Relaxed structures from a DFT study of interstitial vanadium (V, which isn't a vacancy) in SiGe (F-43m)

They can include metastable forms and reference structures, such as a clean host or a free molecule. Learned potentials proposed many of the starting structures, and made any amorphous part.

A periodic cell (Ge108Si108V, net moment 1 μB), relaxed in HSE06:
217
Lattice="-0.0001 0 -16.6403 16.6402 0 0.0001 0 -16.6402 0" pbc="T T T"
Ge 8.318 -13.872 -16.638
Ge 13.87 -13.87 -16.625
Ge 0.007 -11.09 -16.638
Ge 8.271 -8.271 -16.592
Ge 13.872 -8.318 -16.638
Ge 5.536 -5.536 -16.638
Ge 11.089 -0.008 -16.638
Si 1.385 -15.252 -15.254
Si 6.932 -15.257 -15.252
Si 4.161 -12.481 -15.254
Si 9.703 -12.481 -15.265
Si 1.393 -9.706 -15.251
Si 12.481 -9.703 -15.265
Si 4.158 -6.932 -15.252
Si 15.257 -6.933 -15.252
Si 1.385 -4.158 -15.253
Si 6.931 -4.158 -15.252
Si 12.481 -4.161 -15.254
Si 4.158 -1.385 -15.253
Si 9.706 -1.393 -15.251
Si 15.252 -1.385 -15.254
Si 12.469 -15.258 -15.25
Si 15.257 -12.469 -15.25
Si 6.916 -9.714 -15.237
Si 9.713 -6.917 -15.237
Ge 0 -13.865 -13.867
Ge 5.547 -13.868 -13.867
Ge 11.088 -13.863 -13.869
Ge 2.777 -11.094 -13.866
Ge 8.323 -11.097 -13.868
Ge 13.862 -11.088 -13.869
Ge 0.001 -8.321 -13.866
Ge 5.536 -8.318 -13.857
Ge 11.097 -8.323 -13.868
Ge 2.771 -5.545 -13.865
Ge 8.318 -5.536 -13.857
Ge 13.868 -5.547 -13.867
Ge -0.002 -2.772 -13.867
Ge 5.545 -2.771 -13.865
Ge 11.093 -2.777 -13.866
Ge 2.772 0.001 -13.867
Ge 8.32 -0.002 -13.866
Ge 13.865 0 -13.867
Si 4.16 -15.253 -12.48
Si 9.705 -15.252 -12.481
Si 15.253 -15.253 -12.482
Si 1.389 -12.48 -12.482
Si 6.934 -12.481 -12.481
Si 12.479 -12.479 -12.483
Si 4.153 -9.706 -12.473
Si 9.707 -9.707 -12.482
Si 15.252 -9.705 -12.481
Si 1.385 -6.933 -12.478
Si 6.931 -6.932 -12.478
Si 12.481 -6.934 -12.481
Si 4.159 -4.159 -12.479
Si 9.706 -4.153 -12.473
Si 15.253 -4.16 -12.48
Si 1.386 -1.386 -12.481
Si 6.933 -1.385 -12.478
Si 12.479 -1.389 -12.482
Ge 2.774 -13.866 -11.094
Ge 8.32 -13.866 -11.092
Ge 13.867 -13.867 -11.097
Ge 0.002 -11.093 -11.098
Ge 5.546 -11.094 -11.097
Ge 11.093 -11.093 -11.095
Ge 2.767 -8.319 -11.088
Ge 8.319 -8.319 -11.097
Ge 13.866 -8.32 -11.092
Ge -0.002 -5.547 -11.092
Ge 5.545 -5.545 -11.091
Ge 11.094 -5.546 -11.097
Ge 2.772 -2.773 -11.093
Ge 8.319 -2.768 -11.088
Ge 13.866 -2.774 -11.094
Ge 0 0 -11.095
Ge 5.547 0.001 -11.092
Ge 11.093 -0.002 -11.097
Si 1.388 -15.254 -9.709
Si 6.934 -15.252 -9.705
Si 12.481 -15.258 -9.714
Si 4.161 -12.479 -9.709
Si 9.708 -12.48 -9.707
Si 15.258 -12.481 -9.714
Si 1.382 -9.707 -9.702
Si 6.93 -9.706 -9.713
Si 12.48 -9.709 -9.707
Si 4.158 -6.933 -9.705
Si 9.706 -6.931 -9.713
Si 15.252 -6.934 -9.705
Si 1.386 -4.161 -9.706
Si 6.933 -4.158 -9.705
Si 12.479 -4.162 -9.709
Si 4.16 -1.386 -9.706
Si 9.707 -1.382 -9.702
Si 15.254 -1.389 -9.708
Ge 8.322 -16.635 -8.314
Ge 0.003 -13.867 -8.324
Ge 5.546 -13.865 -8.32
Ge 11.099 -13.871 -8.326
Ge 2.777 -11.093 -8.322
Ge 8.317 -11.09 -8.328
Ge 13.871 -11.099 -8.326
Ge 5.546 -8.321 -8.322
Ge 11.089 -8.318 -8.328
Ge 16.634 -8.322 -8.314
Ge 2.772 -5.547 -8.319
Ge 8.32 -5.546 -8.322
Ge 13.865 -5.547 -8.32
Ge 0 -2.775 -8.32
Ge 5.547 -2.772 -8.319
Ge 11.093 -2.777 -8.322
Ge 2.774 0 -8.32
Ge 13.867 -0.004 -8.323
Si 4.162 -15.253 -6.933
Si 15.26 -15.26 -6.939
Si 9.715 -15.249 -6.929
Si 1.393 -12.481 -6.938
Si 6.93 -12.469 -6.937
Si 12.496 -12.496 -6.946
Si 4.161 -9.705 -6.932
Si 9.696 -9.696 -6.946
Si 15.249 -9.715 -6.929
Si 1.385 -6.934 -6.932
Si 6.932 -6.932 -6.937
Si 12.469 -6.93 -6.937
Si 4.16 -4.16 -6.933
Si 9.705 -4.161 -6.932
Si 15.253 -4.162 -6.933
Si 1.388 -1.389 -6.934
Si 6.934 -1.385 -6.932
Si 12.481 -1.394 -6.938
Ge 13.876 -13.876 -5.556
Ge 0.006 -11.099 -5.551
Ge 11.096 -11.096 -5.625
Ge 8.318 -8.318 -5.552
Ge 11.099 -0.006 -5.551
Ge 2.777 -13.867 -5.547
Ge 8.304 -13.87 -5.549
Ge 5.548 -11.088 -5.542
Ge 2.772 -8.32 -5.546
Ge 13.869 -8.304 -5.549
Ge 0 -5.547 -5.545
Ge 5.547 -5.547 -5.548
Ge 11.088 -5.549 -5.542
Ge 2.774 -2.774 -5.546
Ge 8.32 -2.772 -5.546
Ge 13.867 -2.777 -5.547
Ge 0.003 -0.004 -5.547
Ge 5.547 0 -5.545
Si 1.394 -15.258 -4.161
Si 12.496 -15.266 -4.176
Si 4.163 -12.479 -4.159
Si 9.732 -12.51 -4.19
Si 15.266 -12.496 -4.176
Si 1.386 -9.709 -4.16
Si 6.945 -9.703 -4.161
Si 12.511 -9.733 -4.19
Si 4.161 -6.934 -4.161
Si 9.703 -6.945 -4.161
Si 1.389 -4.162 -4.159
Si 6.934 -4.161 -4.161
Si 12.479 -4.163 -4.159
Si 4.162 -1.389 -4.159
Si 9.708 -1.387 -4.16
Si 15.258 -1.394 -4.161
Si 6.93 -15.257 -4.149
Si 15.257 -6.93 -4.149
Ge 0.006 -13.871 -2.779
Ge 5.548 -13.862 -2.768
Ge 11.096 -13.946 -2.776
Ge 2.775 -11.093 -2.773
Ge 8.321 -11.074 -2.754
V 11.104 -11.104 -2.784
Ge 13.945 -11.096 -2.776
Ge 0.007 -8.318 -2.769
Ge 5.548 -8.323 -2.777
Ge 11.074 -8.322 -2.754
Ge 2.777 -5.546 -2.773
Ge 8.323 -5.548 -2.777
Ge 13.862 -5.549 -2.768
Ge 0.002 -2.778 -2.773
Ge 5.546 -2.777 -2.773
Ge 11.093 -2.775 -2.773
Ge 2.777 -0.002 -2.773
Ge 8.318 -0.008 -2.769
Ge 13.871 -0.006 -2.779
Si 4.161 -15.252 -1.385
Si 9.696 -15.266 -1.375
Si 15.249 -15.249 -1.394
Si 1.386 -12.48 -1.388
Si 6.945 -12.481 -1.383
Si 12.51 -12.511 -1.412
Si 4.162 -9.707 -1.387
Si 15.266 -9.696 -1.375
Si 1.393 -6.931 -1.385
Si 6.916 -6.917 -1.393
Si 12.481 -6.946 -1.383
Si 4.153 -4.153 -1.386
Si 9.707 -4.162 -1.387
Si 15.252 -4.161 -1.385
Si 1.382 -1.383 -1.387
Si 6.93 -1.393 -1.385
Si 12.48 -1.387 -1.388
Si 9.642 -9.643 -1.322
Ge 16.635 -16.635 -0.001
Ge 2.772 -13.866 0.001
Ge 5.548 -11.097 -0.003
Ge 11.074 -11.074 -0.001
Ge 2.777 -8.319 0.001
Ge 0.002 -5.546 0
Ge 11.097 -5.548 -0.003
Ge 2.768 -2.768 0.001
Ge 8.319 -2.777 0.001
Ge 13.866 -2.772 0.001
Ge 5.546 -0.002 0

A periodic cell (Ge108Si108V, charge +1, net moment 4 μB), relaxed in HSE06:
217
Lattice="-0.0001 0 -16.6403 16.6402 0 0.0001 0 -16.6402 0" pbc="T T T"
Ge 2.773 -13.868 -16.638
Ge 13.917 -13.917 -16.591
Ge 11.093 -11.094 -16.609
Ge 2.773 -8.318 -16.638
Ge 8.27 -8.27 -16.591
Ge 5.538 -5.539 -16.636
Ge 8.318 -2.773 -16.638
Ge 13.868 -2.773 -16.638
Ge 0.008 -0.008 -16.636
Si 1.389 -15.255 -15.252
Si 4.157 -12.482 -15.251
Si 9.693 -12.493 -15.253
Si 1.389 -9.705 -15.251
Si 12.493 -9.693 -15.253
Si 4.158 -6.932 -15.252
Si 1.387 -4.159 -15.252
Si 6.932 -4.158 -15.252
Si 12.482 -4.157 -15.25
Si 4.159 -1.388 -15.252
Si 9.705 -1.389 -15.25
Si 15.254 -1.389 -15.251
Si 6.928 -15.259 -15.249
Si 12.472 -15.271 -15.238
Si 15.27 -12.472 -15.238
Si 6.916 -9.715 -15.238
Si 9.715 -6.916 -15.238
Si 15.259 -6.928 -15.249
Ge 0.008 -13.87 -13.858
Ge 5.545 -13.867 -13.865
Ge 11.093 -13.866 -13.864
Ge 2.773 -11.093 -13.865
Ge 8.32 -11.094 -13.864
Ge 13.866 -11.093 -13.864
Ge 0.001 -8.319 -13.865
Ge 5.539 -8.316 -13.858
Ge 11.094 -8.32 -13.864
Ge 2.772 -5.545 -13.866
Ge 8.316 -5.539 -13.858
Ge 13.867 -5.545 -13.865
Ge 0.001 -2.774 -13.866
Ge 5.545 -2.773 -13.866
Ge 11.093 -2.773 -13.864
Ge 2.774 -0.001 -13.866
Ge 8.319 -0.001 -13.865
Ge 13.87 -0.008 -13.858
Si 4.159 -15.255 -12.48
Si 9.705 -15.254 -12.479
Si 15.255 -15.255 -12.477
Si 1.389 -12.48 -12.476
Si 6.932 -12.482 -12.479
Si 12.48 -12.48 -12.479
Si 4.157 -9.707 -12.476
Si 9.707 -9.707 -12.479
Si 15.254 -9.705 -12.479
Si 1.387 -6.932 -12.48
Si 6.932 -6.932 -12.477
Si 12.482 -6.933 -12.479
Si 4.159 -4.159 -12.48
Si 9.707 -4.157 -12.476
Si 15.254 -4.159 -12.48
Si 1.387 -1.387 -12.48
Si 6.932 -1.387 -12.48
Si 12.48 -1.389 -12.476
Ge 2.773 -13.868 -11.094
Ge 8.319 -13.867 -11.093
Ge 13.867 -13.867 -11.094
Ge -0.001 -11.093 -11.094
Ge 5.547 -11.093 -11.094
Ge 11.093 -11.093 -11.094
Ge 2.773 -8.318 -11.094
Ge 8.319 -8.319 -11.094
Ge 13.867 -8.319 -11.093
Ge 0.001 -5.545 -11.095
Ge 5.545 -5.545 -11.093
Ge 11.093 -5.547 -11.094
Ge 2.773 -2.773 -11.094
Ge 8.318 -2.773 -11.094
Ge 13.868 -2.773 -11.094
Ge 0.001 -0.001 -11.093
Ge 5.545 -0.001 -11.095
Ge 11.093 0.001 -11.094
Si 1.387 -15.255 -9.708
Si 6.932 -15.255 -9.71
Si 12.482 -15.254 -9.708
Si 4.157 -12.48 -9.711
Si 9.707 -12.48 -9.708
Si 15.254 -12.482 -9.708
Si 1.389 -9.707 -9.711
Si 6.932 -9.705 -9.708
Si 12.48 -9.707 -9.708
Si 4.159 -6.932 -9.708
Si 9.705 -6.932 -9.708
Si 15.255 -6.932 -9.71
Si 1.387 -4.159 -9.708
Si 6.932 -4.159 -9.708
Si 12.48 -4.157 -9.711
Si 4.159 -1.387 -9.708
Si 9.707 -1.389 -9.711
Si 15.254 -1.387 -9.708
Ge 0.001 -13.867 -8.322
Ge 5.539 -13.87 -8.33
Ge 11.094 -13.866 -8.324
Ge 2.773 -11.093 -8.323
Ge 8.32 -11.093 -8.324
Ge 13.866 -11.094 -8.324
Ge 0.007 -8.317 -8.33
Ge 5.545 -8.319 -8.322
Ge 11.093 -8.32 -8.324
Ge 2.774 -5.545 -8.322
Ge 8.319 -5.545 -8.322
Ge 13.87 -5.539 -8.329
Ge 0.001 -2.773 -8.322
Ge 5.545 -2.774 -8.322
Ge 11.093 -2.773 -8.323
Ge 2.773 -0.001 -8.322
Ge 8.316 -0.007 -8.329
Ge 13.867 -0.001 -8.322
Si 4.158 -15.255 -6.936
Si 9.715 -15.27 -6.949
Si 15.259 -15.259 -6.938
Si 1.389 -12.482 -6.937
Si 6.916 -12.472 -6.949
Si 12.493 -12.493 -6.934
Si 4.157 -9.705 -6.937
Si 9.693 -9.693 -6.934
Si 15.27 -9.715 -6.949
Si 1.388 -6.932 -6.936
Si 6.928 -6.928 -6.938
Si 12.472 -6.916 -6.949
Si 4.159 -4.159 -6.935
Si 9.705 -4.157 -6.937
Si 15.254 -4.158 -6.936
Si 1.387 -1.388 -6.935
Si 6.932 -1.388 -6.936
Si 12.482 -1.389 -6.937
Ge 8.27 -13.917 -5.597
Ge 11.093 -11.093 -5.579
Ge 13.917 -8.27 -5.596
Ge 0.008 -5.539 -5.552
Ge 5.539 -0.008 -5.552
Ge 2.773 -13.868 -5.549
Ge 13.875 -13.876 -5.548
Ge 0.007 -11.094 -5.548
Ge 5.54 -11.093 -5.548
Ge 2.773 -8.319 -5.549
Ge 8.311 -8.311 -5.548
Ge 5.544 -5.544 -5.548
Ge 11.093 -5.539 -5.548
Ge 2.773 -2.773 -5.549
Ge 8.318 -2.773 -5.549
Ge 13.868 -2.773 -5.549
Ge 0.002 -0.002 -5.548
Ge 11.094 -0.007 -5.548
Si 1.39 -15.257 -4.163
Si 6.916 -15.271 -4.151
Si 12.493 -15.267 -4.169
Si 4.156 -12.481 -4.162
Si 9.642 -12.546 -4.213
Si 15.265 -12.493 -4.169
Si 1.39 -9.706 -4.162
Si 6.921 -9.693 -4.169
Si 12.545 -9.641 -4.213
Si 4.156 -6.929 -4.163
Si 9.693 -6.92 -4.169
Si 15.271 -6.916 -4.151
Si 1.39 -4.157 -4.16
Si 6.929 -4.156 -4.163
Si 12.481 -4.156 -4.162
Si 4.156 -1.39 -4.16
Si 9.706 -1.39 -4.162
Si 15.258 -1.391 -4.162
Ge 0.01 -13.87 -2.773
Ge 5.537 -13.87 -2.774
Ge 11.093 -13.91 -2.773
Ge 2.773 -11.093 -2.774
Ge 8.278 -11.093 -2.774
V 11.093 -11.094 -2.773
Ge 13.909 -11.094 -2.773
Ge 0.01 -8.317 -2.775
Ge 5.537 -8.316 -2.773
Ge 11.093 -8.276 -2.774
Ge 2.773 -5.544 -2.774
Ge 8.316 -5.536 -2.773
Ge 13.87 -5.536 -2.774
Ge 0.003 -2.773 -2.774
Ge 5.544 -2.773 -2.774
Ge 11.093 -2.773 -2.774
Ge 2.773 -0.002 -2.774
Ge 8.316 -0.01 -2.774
Ge 13.87 -0.01 -2.773
Si 4.156 -15.257 -1.385
Si 9.694 -15.267 -1.378
Si 15.271 -15.271 -1.396
Si 1.39 -12.481 -1.386
Si 6.921 -12.493 -1.378
Si 4.156 -9.706 -1.386
Si 15.265 -9.694 -1.378
Si 1.39 -6.93 -1.385
Si 6.916 -6.916 -1.396
Si 12.493 -6.92 -1.378
Si 4.156 -4.157 -1.387
Si 9.706 -4.156 -1.386
Si 15.258 -4.156 -1.385
Si 1.39 -1.39 -1.387
Si 6.929 -1.391 -1.385
Si 12.481 -1.391 -1.386
Si 12.545 -12.547 -1.333
Si 9.642 -9.641 -1.333
Ge 8.311 -13.876 0.001
Ge 0.007 -11.093 0.001
Ge 5.54 -11.094 0.001
Ge 13.875 -8.311 0.001
Ge 0.002 -5.544 0
Ge 11.093 -5.539 0.001
Ge 2.773 -2.773 0.002
Ge 5.544 -0.002 0
Ge 11.093 -0.007 0.001

A periodic cell (Ge108Si108V, charge +2, net moment 3 μB), relaxed in HSE06:
217
Lattice="-0.0001 0 -16.6403 16.6402 0 0.0001 0 -16.6402 0" pbc="T T T"
Ge 2.773 -13.869 -16.638
Ge 8.308 -13.878 -16.629
Ge 13.926 -13.926 -16.581
Ge 11.093 -11.093 -16.597
Ge 2.773 -8.318 -16.638
Ge 8.261 -8.261 -16.581
Ge 13.878 -8.309 -16.629
Ge 5.537 -5.537 -16.634
Ge 2.773 -2.773 -16.638
Ge 8.318 -2.774 -16.638
Ge 13.869 -2.773 -16.638
Ge 0.009 -0.009 -16.634
Si 1.39 -15.256 -15.252
Si 4.157 -12.484 -15.251
Si 1.389 -9.703 -15.251
Si 4.157 -6.931 -15.251
Si 1.388 -4.158 -15.252
Si 6.931 -4.157 -15.251
Si 12.484 -4.157 -15.251
Si 4.158 -1.388 -15.252
Si 9.703 -1.389 -15.251
Si 15.255 -1.39 -15.251
Si 6.923 -15.264 -15.243
Si 12.468 -15.273 -15.234
Si 9.689 -12.498 -15.243
Si 15.273 -12.468 -15.234
Si 6.914 -9.719 -15.234
Si 12.498 -9.689 -15.243
Si 9.718 -6.914 -15.234
Si 15.264 -6.923 -15.243
Ge 0.009 -13.873 -13.858
Ge 5.543 -13.868 -13.863
Ge 11.095 -13.868 -13.858
Ge 2.773 -11.093 -13.866
Ge 8.319 -11.092 -13.858
Ge 13.868 -11.095 -13.858
Ge 0.003 -8.319 -13.863
Ge 5.537 -8.314 -13.858
Ge 11.092 -8.319 -13.858
Ge 2.772 -5.545 -13.865
Ge 8.314 -5.537 -13.858
Ge 13.868 -5.543 -13.863
Ge 0.002 -2.774 -13.865
Ge 5.544 -2.773 -13.865
Ge 11.093 -2.773 -13.866
Ge 2.774 -0.002 -13.865
Ge 8.319 -0.004 -13.863
Ge 13.873 -0.009 -13.858
Si 4.158 -15.256 -12.479
Si 9.703 -15.257 -12.478
Si 15.256 -15.256 -12.477
Si 1.39 -12.48 -12.477
Si 6.93 -12.484 -12.478
Si 12.481 -12.481 -12.475
Si 4.156 -9.707 -12.477
Si 9.706 -9.706 -12.475
Si 15.256 -9.703 -12.478
Si 1.388 -6.931 -12.479
Si 6.931 -6.931 -12.477
Si 12.484 -6.93 -12.478
Si 4.159 -4.159 -12.479
Si 9.707 -4.156 -12.477
Si 15.255 -4.158 -12.479
Si 1.387 -1.387 -12.479
Si 6.931 -1.388 -12.479
Si 12.48 -1.39 -12.477
Ge 2.773 -13.869 -11.094
Ge 8.318 -13.869 -11.093
Ge 13.869 -13.869 -11.094
Ge 0.001 -11.093 -11.094
Ge 5.546 -11.093 -11.094
Ge 11.093 -11.093 -11.094
Ge 2.773 -8.318 -11.094
Ge 8.318 -8.318 -11.094
Ge 13.869 -8.318 -11.093
Ge 0.002 -5.545 -11.094
Ge 5.544 -5.545 -11.093
Ge 11.093 -5.546 -11.094
Ge 2.773 -2.773 -11.094
Ge 8.318 -2.773 -11.094
Ge 13.869 -2.773 -11.094
Ge 0.002 -0.002 -11.093
Ge 5.544 -0.002 -11.094
Ge 11.093 -0.001 -11.094
Si 1.388 -15.256 -9.709
Si 6.931 -15.256 -9.71
Si 12.484 -15.257 -9.709
Si 4.156 -12.48 -9.711
Si 9.706 -12.481 -9.712
Si 15.256 -12.484 -9.709
Si 1.39 -9.707 -9.711
Si 6.93 -9.703 -9.709
Si 12.481 -9.706 -9.712
Si 4.158 -6.931 -9.709
Si 9.703 -6.93 -9.709
Si 15.256 -6.931 -9.71
Si 1.387 -4.159 -9.708
Si 6.931 -4.158 -9.709
Si 12.48 -4.156 -9.711
Si 4.159 -1.388 -9.708
Si 9.707 -1.39 -9.711
Si 15.255 -1.388 -9.708
Ge 0.003 -13.868 -8.324
Ge 5.537 -13.873 -8.33
Ge 11.092 -13.868 -8.329
Ge 2.773 -11.093 -8.321
Ge 8.319 -11.095 -8.329
Ge 13.868 -11.092 -8.329
Ge 0.009 -8.314 -8.33
Ge 5.543 -8.319 -8.324
Ge 11.095 -8.319 -8.329
Ge 2.774 -5.545 -8.322
Ge 8.319 -5.543 -8.324
Ge 13.873 -5.537 -8.33
Ge 0.002 -2.773 -8.322
Ge 5.544 -2.774 -8.322
Ge 11.093 -2.773 -8.321
Ge 2.772 -0.002 -8.322
Ge 8.314 -0.009 -8.33
Ge 13.868 -0.004 -8.324
Si 9.718 -15.273 -6.953
Si 6.914 -12.468 -6.953
Si 15.273 -9.719 -6.953
Si 12.468 -6.914 -6.953
Si 4.157 -15.256 -6.936
Si 15.264 -15.264 -6.944
Si 1.389 -12.484 -6.937
Si 12.498 -12.498 -6.944
Si 4.157 -9.703 -6.936
Si 9.689 -9.689 -6.944
Si 1.39 -6.931 -6.936
Si 6.923 -6.923 -6.944
Si 4.158 -4.158 -6.936
Si 9.703 -4.157 -6.936
Si 15.256 -4.157 -6.936
Si 1.388 -1.388 -6.936
Si 6.931 -1.39 -6.936
Si 12.484 -1.389 -6.936
Ge 8.261 -13.926 -5.606
Ge 13.878 -13.878 -5.558
Ge 11.093 -11.093 -5.59
Ge 8.308 -8.309 -5.558
Ge 13.926 -8.261 -5.606
Ge 0.009 -5.537 -5.553
Ge 5.537 -0.009 -5.553
Ge 2.773 -13.869 -5.549
Ge 0.009 -11.092 -5.548
Ge 5.538 -11.095 -5.548
Ge 2.773 -8.318 -5.549
Ge 5.543 -5.543 -5.548
Ge 11.095 -5.538 -5.548
Ge 2.773 -2.773 -5.549
Ge 8.318 -2.773 -5.549
Ge 13.869 -2.774 -5.549
Ge 0.003 -0.004 -5.548
Ge 11.092 -0.009 -5.548
Si 1.389 -15.257 -4.164
Si 12.498 -15.264 -4.178
Si 4.155 -12.481 -4.161
Si 9.642 -12.545 -4.225
Si 15.264 -12.498 -4.178
Si 1.392 -9.706 -4.161
Si 6.923 -9.689 -4.178
Si 12.545 -9.642 -4.225
Si 4.157 -6.93 -4.164
Si 9.689 -6.923 -4.178
Si 1.39 -4.156 -4.16
Si 6.93 -4.157 -4.164
Si 12.481 -4.155 -4.161
Si 4.156 -1.39 -4.16
Si 9.706 -1.392 -4.161
Si 15.256 -1.389 -4.164
Si 6.914 -15.273 -4.148
Si 15.273 -6.914 -4.148
Ge 0.009 -13.868 -2.772
Ge 5.538 -13.868 -2.775
Ge 11.093 -13.91 -2.773
Ge 2.773 -11.093 -2.773
Ge 8.277 -11.093 -2.773
V 11.093 -11.094 -2.773
Ge 13.91 -11.093 -2.773
Ge 0.009 -8.319 -2.775
Ge 5.538 -8.319 -2.772
Ge 11.093 -8.277 -2.773
Ge 2.773 -5.546 -2.773
Ge 8.319 -5.538 -2.772
Ge 13.868 -5.538 -2.775
Ge 0.001 -2.773 -2.773
Ge 5.546 -2.773 -2.773
Ge 11.093 -2.773 -2.773
Ge 2.773 -0.001 -2.773
Ge 8.319 -0.009 -2.775
Ge 13.868 -0.009 -2.772
Si 4.157 -15.257 -1.383
Si 9.689 -15.264 -1.369
Si 15.273 -15.273 -1.398
Si 1.392 -12.481 -1.386
Si 6.923 -12.498 -1.369
Si 4.155 -9.706 -1.386
Si 15.264 -9.689 -1.369
Si 1.389 -6.93 -1.383
Si 6.914 -6.914 -1.398
Si 12.498 -6.923 -1.369
Si 4.156 -4.156 -1.387
Si 9.706 -4.155 -1.386
Si 15.256 -4.157 -1.383
Si 1.39 -1.39 -1.387
Si 6.93 -1.389 -1.383
Si 12.481 -1.392 -1.386
Si 12.545 -12.545 -1.322
Si 9.642 -9.642 -1.322
Ge 0.009 -11.095 0.001
Ge 5.538 -11.092 0.001
Ge 0.003 -5.543 0.001
Ge 11.092 -5.538 0.001
Ge 5.543 -0.004 0.001
Ge 11.095 -0.009 0.001
